Relaxed structures: Al0.5625Ga0.4375As/Al0.75Ga0.25P0.625Sb0.375 on Al0.5625Ga0.4375As(001)

Each layer is strained to the substrate's lattice, and an alloy is one quasirandom cell.

Bulk Al0.75Ga0.25P0.625Sb0.375, strained in its (001) plane (12 Al, 4 Ga, 10 P and 6 Sb atoms), relaxed in r2SCAN+rVV10:
32
Lattice="8.003 0 0 0 8.003 0 0 0 11.5061" pbc="T T T"
Al 0.001 0.171 0.818
Al -0.001 3.867 0.869
Al 4.005 0.016 0.978
Al 4.004 3.993 1.035
P 1.953 0.052 2.244
P 6.054 0.057 2.242
P 1.951 3.958 2.242
P 6.054 3.964 2.239
Al 1.85 5.986 3.492
Al 6.158 5.991 3.49
Al 1.989 2.029 3.631
Ga 6.01 2.037 3.635
P -0.001 2.045 4.955
P 4 2.069 4.954
P 0 5.936 4.954
Sb 4.007 5.975 4.979
Al 0 7.996 6.135
Ga 4.002 0.185 6.324
Al 7.998 3.973 6.395
Ga 4.008 3.855 6.531
Sb 1.942 0.043 7.839
Sb 6.059 0.032 7.84
P 1.954 3.928 7.812
P 6.048 3.917 7.825
Al 2.002 5.831 9.209
Al 5.997 5.822 9.215
Al 1.836 2.145 9.383
Ga 6.156 2.116 9.387
Sb 4.003 2.041 10.85
P 0.002 2.059 10.87
Sb 4 5.965 10.869
Sb 8.001 5.983 10.857

A superlattice of the two layers (32 Al, 24 As, 16 Ga, 17 P and 7 Sb atoms), relaxed in r2SCAN:
96
Lattice="8.003 0 0 0 8.003 0 0 0 34.2392" pbc="T T T"
Al -0.001 0.009 0.611
Al 0 3.999 0.585
Al 4.002 0.137 0.719
Ga 4.003 3.89 0.682
As 1.973 0.03 2.086
As 6.029 0.025 2.086
As 1.973 3.979 2.066
As 6.028 3.98 2.067
Al 1.976 2.011 3.53
Ga 6.036 2.01 3.532
Ga 2.003 5.998 3.483
Ga 6.001 5.997 3.484
As 4.004 2.002 4.925
As 0 6.004 4.922
As 4.002 6.007 4.919
As 0.006 2.002 4.98
Al 4.005 0.002 6.358
Ga 0 4.016 6.372
Ga 4.004 4.006 6.353
Al 0 7.992 6.377
As 5.999 0 7.796
As 2.006 4.007 7.795
As 5.999 4.004 7.796
As 2.008 8.002 7.794
Al 2.003 2.004 9.222
Al 6.002 2.003 9.227
Al 2.003 6.003 9.222
Ga 5.999 6 9.227
As 0.002 2.006 10.655
As 4.002 2.002 10.656
As 0.003 6.003 10.655
As 3.999 6.004 10.653
Al 0 0.001 12.084
Al 0.001 4.006 12.087
Ga 4.003 4.009 12.09
Al 4.003 8 12.082
As 2.001 4.005 13.52
As 6.003 4.007 13.52
As 2.005 8.001 13.504
As 5.999 8 13.505
Al 2.016 1.993 14.931
Ga 5.985 1.995 14.936
Ga 2.001 6.01 14.954
Ga 6.001 6.011 14.955
As 0.004 1.991 16.329
As 3.997 1.99 16.386
As 4.002 6.017 16.393
As 8.001 6.018 16.391
Al 4.003 0.005 17.841
Al 8.002 0.038 17.803
Al 0 3.972 17.753
Al 4.002 4.001 17.792
P 1.982 3.98 19.093
P 6.021 3.987 19.088
P 1.982 0.025 19.167
P 6.021 0.028 19.163
Al 1.881 5.969 20.415
Al 6.124 5.974 20.413
Al 1.994 2.041 20.508
Ga 6.004 2.049 20.512
P 0 2.053 21.846
P 3.998 2.079 21.86
P 8.001 5.927 21.854
Sb 4.005 5.968 21.939
Al 8.001 7.997 23.046
Ga 4.001 0.2 23.255
Al 7.997 3.971 23.319
Ga 4.006 3.846 23.473
Sb 1.935 0.045 24.775
Sb 6.063 0.034 24.777
P 1.948 3.925 24.756
P 6.051 3.914 24.768
Al 2.002 5.829 26.161
Al 5.998 5.819 26.167
Al 1.834 2.146 26.336
Ga 6.155 2.116 26.344
P 0.003 2.069 27.833
Sb 4 2.051 27.82
Sb 4.001 5.95 27.837
Sb 8.001 5.969 27.821
Al 0.002 0.173 29.274
Al 4.005 0.013 29.443
Al 8.002 3.86 29.371
Al 4.004 3.99 29.547
P 1.946 0.056 30.703
P 6.061 0.055 30.701
P 1.943 3.951 30.774
P 6.061 3.954 30.771
Al 1.832 6.018 31.988
Al 6.177 6.019 31.988
Al 1.986 1.989 32.151
Ga 6.015 1.991 32.157
Sb 4.005 6.022 33.434
P 0.002 1.992 33.507
P 3.999 1.994 33.491
P 0.002 6.017 33.492
